Relaxed surfaces of Na2Li2Zn15 (R-3m)

Miller indices refer to the conventional cell with roughly a = 9.1 Å, c = 13.1 Å. A slab's termination, or an adsorbate's site, needn't be the most stable one. Unless it was free, the lattice is the bulk crystal's, which may come from another functional.

A (10-11) slab (8 Li, 8 Na and 60 Zn atoms), relaxed in r2SCAN:
76
Lattice="6.7231 0 0 1.4168 13.3713 0 0 0 28.1304" pbc="T T F"
Zn 0.972 6.931 7.617
Na 5.322 4.801 8.121
Na 6.03 11.475 8.122
Zn 4.957 1.511 8.436
Zn 1.911 4.8 8.427
Zn 5.709 8.124 8.432
Zn 2.762 11.504 8.431
Zn 2.445 0.426 8.72
Zn 1.467 9.18 8.713
Zn 0.643 2.327 8.751
Zn 3.201 7.164 8.778
Zn 3.08 2.83 9.521
Zn 3.933 9.542 9.6
Li 8.008 13.256 9.796
Li 7.28 6.533 10.151
Zn 4.075 0.64 10.726
Zn 5.54 2.714 10.743
Zn 3.249 5.261 10.701
Zn 6.332 9.37 10.709
Zn 1.792 10.689 10.731
Zn 1.039 3.951 10.751
Zn 4.778 7.316 10.761
Zn 4 11.958 10.753
Li 1.479 1.304 11.37
Li 2.223 8.074 11.368
Zn 5.656 5.099 11.814
Zn 6.422 11.818 11.754
Zn 5.613 0.832 12.746
Zn 1.411 5.486 12.745
Zn 6.318 7.518 12.751
Zn 2.137 12.175 12.754
Na 3.482 3.139 13.024
Zn 6.858 3.165 13.047
Zn 3.858 6.474 13.039
Na 4.226 9.843 13.035
Zn 7.553 9.863 13.037
Zn 4.596 13.169 13.054
Zn 1.065 0.956 14.067
Zn 1.769 7.642 14.063
Zn 5.699 2.124 15.092
Zn 2.699 5.433 15.083
Na 6.075 5.459 15.107
Zn 6.377 8.8 15.077
Zn 3.42 12.106 15.093
Na 6.748 12.126 15.096
Zn 3.239 1.08 15.379
Zn 1.423 3.111 15.385
Zn 3.944 7.766 15.385
Zn 2.113 9.794 15.376
Zn 3.901 3.498 16.316
Zn 4.551 10.151 16.376
Li 0.611 0.523 16.762
Li 1.355 7.293 16.76
Zn 4.778 1.281 17.37
Zn 6.307 3.337 17.43
Zn 1.795 4.646 17.379
Zn 4.017 5.884 17.387
Zn 5.482 7.957 17.404
Zn 6.973 10.011 17.377
Zn 2.458 11.28 17.4
Zn 4.641 12.598 17.422
Li 2.277 2.064 17.98
Li 2.966 8.713 18.334
Zn 7.04 12.427 18.531
Zn 6.476 5.768 18.609
Zn 6.356 1.434 19.353
Zn 2.191 6.271 19.379
Zn 7.112 8.172 19.41
Zn 2.783 12.789 19.417
Zn 3.847 0.474 19.698
Zn 0.922 3.798 19.703
Zn 4.6 7.086 19.695
Zn 1.489 10.465 19.699
Na 4.234 3.797 20.01
Na 4.944 10.494 20.009
Zn 1.862 1.666 20.514

A (10-11) slab (4 Li, 4 Na and 30 Zn atoms), relaxed in r2SCAN with the first 13 atoms held:
38
Lattice="6.7231 0 0 -0.7084 6.6857 0 0 0 27.106" pbc="T T F"
Li 5.193 1.376 11.409
Zn 1.043 5.11 11.789
Zn 1.109 0.83 12.749
Zn 5.306 5.495 12.749
Zn -0.136 3.172 13.041
Na 3.213 3.158 13.028
Zn 2.846 6.487 13.041
Zn 5.66 0.956 14.065
Zn 1.043 2.111 15.09
Na 0.677 5.44 15.102
Zn 4.026 5.426 15.09
Zn 3.489 1.082 15.382
Zn 5.306 3.102 15.382
Zn 6.459 0.237 7.61
Na 1.375 4.811 8.111
Zn 1.725 1.439 8.424
Zn 4.766 4.818 8.424
Zn 4.217 0.478 8.763
Zn 5.984 2.441 8.763
Zn 3.519 2.883 9.534
Li -0.562 6.554 10.141
Zn 1.113 2.705 10.705
Zn 3.442 5.294 10.705
Zn 2.653 0.67 10.757
Zn 5.628 3.977 10.757
Zn 2.878 3.46 16.361
Li 6.077 0.582 16.764
Zn 1.957 1.296 17.406
Zn 0.443 3.352 17.378
Zn 4.932 4.603 17.406
Zn 2.728 5.892 17.378
Li 4.475 2.022 18.335
Zn 0.279 5.798 18.541
Zn 0.319 1.489 19.4
Zn 4.568 6.211 19.4
Zn 2.856 0.392 19.689
Zn 5.926 3.804 19.689
Na 2.479 3.818 19.971

A (01-12) slab (6 Li, 6 Na and 45 Zn atoms), relaxed in r2SCAN:
57
Lattice="6.7231 0 0 0 8.993 0 0 0 29.663" pbc="T T F"
Zn 6.297 6.835 7.534
Li 0.1 4.144 8.007
Na 3.909 8.958 8.094
Zn 4.279 5.713 8.406
Zn 0.632 8.977 8.485
Zn 4.212 3.132 8.562
Zn 1.74 6.717 8.816
Zn 1.839 2.081 9.011
Zn 6.045 1.83 9.734
Zn 2.478 4.496 9.744
Zn 5.972 7.312 9.992
Li 5.448 4.532 10.625
Zn 3.516 6.775 10.746
Zn 3.551 2.287 10.918
Zn 4.703 0.047 11.407
Zn 1.108 3.149 11.37
Zn 1.106 5.926 11.355
Na 1.386 0.038 11.48
Zn 5.665 2.288 12.308
Zn 5.623 6.735 12.381
Na 3.244 4.525 13.244
Zn 6.585 4.519 13.291
Zn 3.482 7.65 13.345
Zn 3.508 1.392 13.379
Li 6.115 0.026 13.814
Zn 1.054 2.301 13.881
Zn 1.065 6.734 13.87
Zn 1.945 0.026 14.832
Zn 5.306 2.75 14.832
Zn 5.306 6.295 14.832
Li 4.497 0.026 15.849
Zn 2.835 2.301 15.782
Zn 2.824 6.734 15.793
Zn 0.381 1.392 16.284
Zn 0.407 7.65 16.318
Na 0.646 4.525 16.419
Zn 4.028 4.519 16.372
Zn 4.99 6.735 17.282
Zn 4.948 2.288 17.355
Na 2.503 0.038 18.183
Zn 5.91 0.047 18.256
Zn 2.782 3.149 18.293
Zn 2.784 5.926 18.308
Zn 0.338 2.287 18.745
Zn 0.373 6.775 18.917
Li 5.164 4.532 19.038
Zn 4.641 7.312 19.671
Zn 4.567 1.83 19.929
Zn 1.412 4.496 19.919
Zn 2.05 2.081 20.652
Zn 2.15 6.717 20.847
Zn 6.4 3.132 21.101
Zn 3.257 8.977 21.178
Zn 6.333 5.713 21.257
Na 6.704 8.958 21.569
Li 3.789 4.144 21.656
Zn 4.316 6.835 22.129

A (0001) slab (6 Li, 6 Na and 45 Zn atoms), relaxed in r2SCAN with the first 19 atoms held:
57
Lattice="8.993 0 0 -4.4965 7.7882 0 0 0 26.4794" pbc="T T F"
Na 0 5.192 11.681
Zn 2.718 0 11.821
Zn 6.275 0 11.821
Zn -1.359 2.354 11.821
Zn 1.359 2.354 11.821
Zn -3.138 5.435 11.821
Zn 3.138 5.435 11.821
Na 4.497 2.596 11.96
Li 0 0 13.114
Zn 4.497 0.021 13.81
Zn 2.267 3.883 13.81
Zn 6.726 3.883 13.81
Zn 0 2.596 13.956
Zn -2.248 6.49 13.956
Zn 2.248 6.49 13.956
Zn 2.267 1.309 14.102
Zn 6.726 1.309 14.102
Zn 4.497 5.171 14.102
Li 0 5.192 14.798
Na 0 0 7.217
Na 0 5.192 7.366
Zn 3.214 0.312 7.589
Zn 5.779 0.312 7.589
Zn 1.877 2.627 7.589
Zn 7.116 2.627 7.589
Zn 3.16 4.849 7.589
Zn 5.833 4.849 7.589
Li 4.497 2.596 8.379
Zn 0 2.643 9.443
Zn -2.208 6.467 9.443
Zn 2.208 6.467 9.443
Zn 2.285 1.319 9.726
Zn 6.708 1.319 9.726
Zn 4.497 5.15 9.726
Zn -2.237 3.9 9.903
Zn 2.237 3.9 9.903
Zn 0 7.775 9.903
Li 0 0 10.444
Na 4.497 2.596 16.046
Zn -1.369 2.872 16.08
Zn 1.369 2.872 16.08
Zn -2.694 5.166 16.08
Zn 2.694 5.166 16.08
Zn -1.325 7.538 16.08
Zn 1.325 7.538 16.08
Na 0 0 16.283
Li 0 5.192 17.63
Zn 2.311 1.334 18.125
Zn 6.682 1.334 18.125
Zn 4.497 5.12 18.125
Zn 4.497 0.053 18.346
Zn 0 2.551 18.32
Zn 2.294 3.867 18.346
Zn 6.699 3.867 18.346
Zn -2.287 6.513 18.32
Zn 2.287 6.513 18.32
Li 4.497 2.596 19.513

A (11-20) slab (6 Li, 6 Na and 45 Zn atoms), relaxed in r2SCAN with the first 19 atoms held:
57
Lattice="6.7231 0 0 1.4168 9.8953 0 0 0 26.9507" pbc="T T F"
Zn 1.28 1.523 11.907
Na 4.63 1.541 11.907
Li 6.61 3.949 11.907
Zn 4.07 4.948 11.907
Li 1.53 5.946 11.907
Na 3.51 8.354 11.907
Zn 6.859 8.372 11.907
Zn 2.526 3.452 13.265
Zn 5.614 6.443 13.265
Zn 0 0 13.685
Zn 2.46 0.93 14.136
Zn 5.68 8.965 14.136
Zn 0.354 2.474 14.155
Zn 4.972 4.017 14.173
Zn 3.168 5.878 14.173
Zn 1.063 7.422 14.155
Zn 0.708 4.948 14.624
Zn 4.905 1.495 15.044
Zn 3.234 8.4 15.044
Na 2.876 3.442 7.302
Na 5.264 6.453 7.302
Zn 3.362 0 7.417
Li 0.832 1.048 7.384
Li 7.308 8.847 7.384
Zn 6.327 3.474 7.477
Zn 1.813 6.421 7.477
Zn 4.966 1.493 8.587
Zn 3.173 8.403 8.587
Zn 0.708 4.948 9.301
Zn 2.485 0.984 9.618
Zn 4.926 3.993 9.607
Zn 3.214 5.902 9.607
Zn 5.655 8.911 9.618
Zn 7.064 2.453 9.714
Zn 1.076 7.443 9.714
Zn 0 0 10.097
Zn 2.521 3.473 10.561
Zn 5.619 6.422 10.561
Na 2.812 3.422 16.277
Na 5.328 6.473 16.277
Zn 3.362 0 16.432
Li 0.82 1.015 16.35
Zn 6.157 3.42 16.426
Zn 1.983 6.476 16.426
Li 7.319 8.88 16.35
Zn 4.794 1.606 18.025
Zn 3.345 8.29 18.025
Zn 0.708 4.948 18.328
Zn 2.379 0.864 18.697
Zn 0.398 2.466 18.702
Zn 5.042 4.119 18.68
Zn 3.098 5.776 18.68
Zn 7.742 7.429 18.702
Zn 5.761 9.031 18.697
Zn 0 0 18.886
Zn 2.72 3.306 19.137
Zn 5.42 6.589 19.137

A (11-23) slab (8 Li, 8 Na and 60 Zn atoms), relaxed in r2SCAN with the first 27 atoms held:
76
Lattice="6.7231 0 0 -0.7084 14.3682 0 0 0 27.8535" pbc="T T F"
Zn 1.752 3.477 12.285
Na 1.385 10.678 12.277
Zn 4.734 10.671 12.26
Zn 2.653 5.925 12.378
Zn 5.66 13.109 12.378
Zn 0.572 1.179 12.497
Na 3.921 1.173 12.48
Zn 3.555 8.374 12.471
Zn 6.015 3.374 13.314
Li 5.193 6.269 13.316
Zn 1.109 7.716 13.314
Zn 3.489 12.611 13.603
Zn 1.043 13.658 13.821
Zn 5.66 8.888 13.927
Zn 3.555 4.118 14.032
Zn 1.109 5.164 14.25
Zn 6.015 0.034 14.539
Zn 3.489 10.06 14.539
Li 6.128 11.507 14.537
Na 1.385 2.235 15.374
Zn 4.734 2.228 15.357
Zn 1.043 9.402 15.382
Zn 5.66 4.666 15.475
Zn 1.945 11.85 15.475
Zn -0.136 7.104 15.594
Na 3.213 7.098 15.576
Zn 2.846 14.299 15.568
Li 0.069 14.015 7.387
Zn 4.888 0.816 7.613
Zn 2.43 1.881 7.748
Zn -0.455 11.273 7.854
Zn 0.035 2.385 8.296
Zn 4.291 12.681 8.334
Na 2.095 4.919 8.899
Na 3.906 9.501 9.108
Zn 1.722 11.824 9.123
Zn 5.564 4.81 9.174
Zn 2.463 14.257 9.181
Zn 4.281 2.588 9.326
Zn -0.301 7.152 9.258
Zn 0.585 9.532 9.316
Li 6.164 0.229 10.031
Zn 1.893 1.829 10.298
Zn 6.018 11.738 10.328
Zn 4.264 6.682 10.56
Zn 1.801 7.723 10.644
Zn 6.362 2.908 10.806
Zn 3.559 12.542 10.879
Zn 1.144 13.544 11.205
Zn 4.19 4.16 11.419
Li 0.158 5.566 11.427
Zn 6.01 8.474 11.444
Zn 5.335 9.326 16.387
Li 4.442 12.219 16.407
Zn 0.418 13.63 16.446
Zn 3.512 4.212 16.664
Zn 1.034 5.181 16.856
Zn 5.681 0.489 17.032
Zn 2.778 10.087 17.204
Zn 0.327 11.113 17.301
Zn 3.441 1.554 17.546
Li 5.927 3.141 17.754
Zn 5.294 5.965 17.79
Zn 4.011 8.153 18.347
Zn 4.866 10.627 18.536
Zn 1.035 0.825 18.56
Zn 2.16 3.48 18.603
Zn 2.811 5.97 18.575
Na 0.661 8.239 18.662
Zn 5.765 12.96 18.683
Na 2.512 12.868 18.956
Zn 0.369 5.087 19.355
Zn 5.295 0.996 19.546
Zn 2.914 1.55 20.083
Li 4.544 3.998 20.112
Zn 0.38 2.671 20.175

A (01-11) slab (10 Li, 10 Na and 75 Zn atoms), relaxed in r2SCAN with the first 28 atoms held:
95
Lattice="8.993 0 0 -4.4965 14.9944 0 0 0 25.8181" pbc="T T F"
Zn -1.359 5.825 10.945
Zn 1.359 5.825 10.945
Li 0 12.054 11.409
Zn 0 7.776 11.847
Zn 4.497 12.66 11.753
Zn 4.497 2.891 11.941
Li 0 3.497 12.284
Zn -1.359 9.727 12.749
Zn 1.359 9.727 12.749
Zn 2.267 1.973 12.889
Zn 6.726 1.973 12.889
Na 4.497 9.481 12.884
Zn 2.718 4.603 12.956
Zn 6.275 4.603 12.956
Zn 2.267 7.232 13.023
Zn 6.726 7.232 13.023
Zn -2.248 12.1 12.956
Zn 2.248 12.1 12.956
Na 0 14.718 13.028
Zn -3.138 14.473 13.163
Zn 3.138 14.473 13.163
Li 0 5.708 13.628
Zn 4.497 6.314 13.971
Zn 0 1.429 14.065
Zn 0 11.539 14.159
Li 4.497 12.145 14.503
Zn 1.359 3.38 14.967
Zn 7.634 3.38 14.967
Li 4.495 0.799 7.335
Zn -0.001 0.532 7.789
Zn 4.496 5.411 7.775
Na -0.001 7.141 8.135
Na 4.496 12.336 8.31
Zn 3.085 7.376 8.443
Zn 5.907 7.378 8.441
Zn -2.263 9.781 8.441
Zn 2.26 9.78 8.444
Zn 1.746 2.251 8.525
Zn 7.242 2.251 8.517
Zn -2.312 14.66 8.479
Zn 2.307 14.66 8.473
Zn 2.266 4.866 8.556
Zn 6.725 4.869 8.56
Zn -1.331 12.1 8.805
Zn 1.331 12.101 8.803
Li 4.497 3.08 9.095
Zn 0 4.048 9.384
Zn 0 14.122 9.499
Zn 4.496 9.227 9.658
Li -0.002 9.85 9.893
Zn 3.144 1.057 10.538
Zn 5.849 1.055 10.543
Zn 2.246 3.444 10.739
Zn 6.749 3.441 10.738
Zn -2.248 8.341 10.684
Zn 2.248 8.34 10.682
Zn -2.78 10.956 10.721
Zn 2.782 10.957 10.721
Na 0 0.856 10.764
Zn -2.284 13.602 10.816
Zn 2.291 13.601 10.808
Na 4.496 6.013 10.874
Na 4.497 3.208 15.054
Zn -2.209 10.607 15.101
Zn 2.2 10.607 15.108
Zn 2.244 0.875 15.23
Zn 6.748 0.875 15.23
Zn 2.279 5.746 15.19
Zn 6.716 5.746 15.188
Na 0 8.341 15.157
Zn -1.694 13.268 15.197
Zn 1.692 13.266 15.197
Zn 3.147 8.146 15.371
Zn 5.843 8.141 15.38
Li 4.498 14.362 16.042
Zn 4.498 0.042 16.285
Zn 4.497 10.088 16.409
Zn 0.001 5.211 16.505
Li 4.498 5.99 16.87
Zn -3.162 12.117 17.101
Zn 3.163 12.116 17.1
Zn 2.28 4.262 17.352
Zn 6.724 4.264 17.353
Zn -1.818 6.908 17.423
Zn 1.824 6.909 17.427
Zn -2.174 9.528 17.426
Zn 2.179 9.525 17.428
Zn 3.14 1.936 17.458
Zn 5.857 1.941 17.452
Zn -2.22 14.463 17.473
Zn 2.225 14.464 17.469
Na 0.001 11.86 17.606
Na 0.002 2.048 17.801
Zn 0.001 8.595 18.106
Li 4.498 8.374 18.52

A (12-32) slab (8 Li, 8 Na and 60 Zn atoms), relaxed in r2SCAN with the first 30 atoms held:
76
Lattice="9.9963 0 0 0.9529 11.1878 0 0 0 25.266" pbc="T T F"
Zn 5.951 9.758 10.64
Zn 3.452 9.381 10.919
Zn 8.45 9.381 10.919
Zn 0.953 9.003 11.198
Na 3.769 1.363 11.423
Zn 7.174 5.285 11.448
Zn 9.26 6.948 11.411
Zn 9.679 4.411 11.732
Li 4.846 7.174 11.717
Zn 4.681 4.381 11.754
Zn 8.774 0.104 12.007
Zn 0.476 1.979 12.257
Zn 2.175 3.855 12.506
Li 7.056 7.973 12.797
Zn 2.223 10.736 12.782
Zn 7.221 10.765 12.76
Na 7.18 2.596 13.09
Zn 2.642 8.199 13.102
Zn 4.729 9.862 13.065
Zn 0.953 6.144 13.315
Zn 3.452 5.766 13.594
Zn 8.45 5.766 13.594
Zn 5.951 5.389 13.873
Zn 2.175 1.67 14.123
Zn 4.262 3.333 14.086
Na 9.72 8.936 14.098
Zn 4.681 0.796 14.406
Zn 9.679 0.767 14.428
Li 9.844 3.559 14.391
Zn 4.729 7.677 14.682
Li 5.393 3.782 7.234
Zn 6.085 6.658 7.437
Na 7.033 9.776 7.557
Zn 1.739 4.179 7.738
Zn 1.21 6.617 7.71
Zn 3.633 5.971 7.807
Zn 10.008 2.189 8.038
Zn 7.502 1.817 8.136
Zn 2.512 1.759 8.179
Na 8.656 4.979 8.511
Zn 5.008 1.336 8.573
Zn 4.199 10.631 8.74
Li 9.884 10.741 8.729
Zn 2.141 8.81 8.785
Zn 9.663 7.994 9.04
Zn 4.649 8.112 8.972
Zn 3.751 3.679 9.378
Zn 5.455 5.569 9.611
Zn 7.185 7.485 9.749
Zn 6.27 3.163 10.038
Li 1.033 0.376 10.109
Zn 1.289 3.217 10.114
Zn 6.728 0.599 10.386
Zn 8.755 2.313 10.376
Na 2.195 6.189 10.515
Zn 6.428 9.596 15.005
Zn 7.224 0.28 15.096
Zn 2.172 7.143 15.359
Zn 7.122 7.044 15.52
Li 2.193 4.318 15.603
Zn 7.61 4.529 15.802
Zn 5.921 2.596 15.925
Zn 9.552 6.438 15.912
Na 3.214 10.292 15.923
Zn 3.476 2.044 16.38
Zn 8.37 2.162 16.437
Zn 0.921 1.869 16.496
Zn 8.263 8.997 16.745
Zn 10.114 10.922 16.772
Zn 9.888 4.141 17.076
Zn 0.789 8.538 17.068
Na 4.853 5.212 17.175
Zn 5.64 8.455 17.159
Li 5.646 0.159 17.287
Zn 1.508 6.015 17.585
Zn 3.316 7.769 17.552

A (21-31) slab (8 Li, 8 Na and 60 Zn atoms), relaxed in r2SCAN with the first 30 atoms held:
76
Lattice="6.7231 0 0 2.1252 15.5091 0 0 0 26.0278" pbc="T T F"
Zn 3.234 7.645 11.146
Zn 3.168 4.979 11.248
Na 4.219 12.73 11.266
Zn 7.568 12.748 11.272
Zn 2.526 2.394 11.414
Zn 1.063 6.451 11.713
Zn 6.322 10.507 12.013
Zn 1.28 0.154 12.155
Na 4.63 0.172 12.16
Zn 5.68 7.923 12.178
Zn 5.614 5.256 12.281
Zn 3.877 9.704 12.718
Li 6.61 2.476 12.858
Zn 1.417 8.682 12.88
Zn 4.07 3.432 13.148
Zn 1.771 11.186 13.148
Li 1.53 4.387 13.437
Zn 2.125 13.69 13.416
Zn 6.388 12.668 13.578
Zn 2.526 1.607 14.015
Na 3.51 6.691 14.135
Zn 6.859 6.709 14.141
Zn 4.585 14.449 14.117
Zn 3.943 11.865 14.283
Zn 0.354 0.412 14.582
Zn 5.614 4.469 14.882
Zn 4.972 1.884 15.047
Zn 2.697 9.624 15.024
Na 6.046 9.642 15.029
Zn 7.031 14.727 15.15
Zn 3.222 0.015 7.451
Li 0.264 0.136 7.646
Zn 7.684 7.725 7.629
Zn 5.666 9.159 7.886
Zn 8.073 10.209 7.929
Na 2.7 3.196 8.214
Zn 3.791 10.948 8.293
Zn 6.168 3.106 8.427
Zn 4.19 13.452 8.358
Zn 3.19 8.468 8.572
Zn 1.854 12.55 8.709
Na 5.319 6.142 9.042
Zn 6.206 11.487 9.112
Zn 4.799 1.097 9.156
Zn 2.02 6.21 9.262
Zn 6.549 14.046 9.267
Zn 2.447 0.18 9.865
Li 7.283 8.505 10.103
Zn 2.179 14.621 10.132
Zn 0.381 1.646 10.22
Zn 4.79 9.518 10.3
Zn 0.722 4.228 10.46
Li 2.219 10.43 10.597
Zn 4.953 3.23 10.682
Zn 3.166 3.585 15.603
Li 8.113 11.997 15.676
Zn 0.7 2.575 15.929
Zn 5.492 12.849 15.986
Zn 1.005 5.19 16.086
Zn 1.408 7.727 16.152
Li 3.022 14.032 16.445
Zn 5.736 6.69 16.591
Zn 3.421 5.752 16.94
Zn 6.052 0.654 17.06
Zn 3.8 8.236 17.073
Zn 4.208 10.767 17.232
Na 2.866 0.741 17.344
Zn 1.838 9.81 17.595
Zn 7.173 13.938 17.725
Zn 6.186 8.938 17.765
Zn 2.041 3.814 17.884
Na 5.44 3.657 18.035
Zn 6.654 11.434 17.975
Zn 2.35 12.25 18.303
Zn 4.732 13.082 18.388
Li 1.388 6.701 18.534
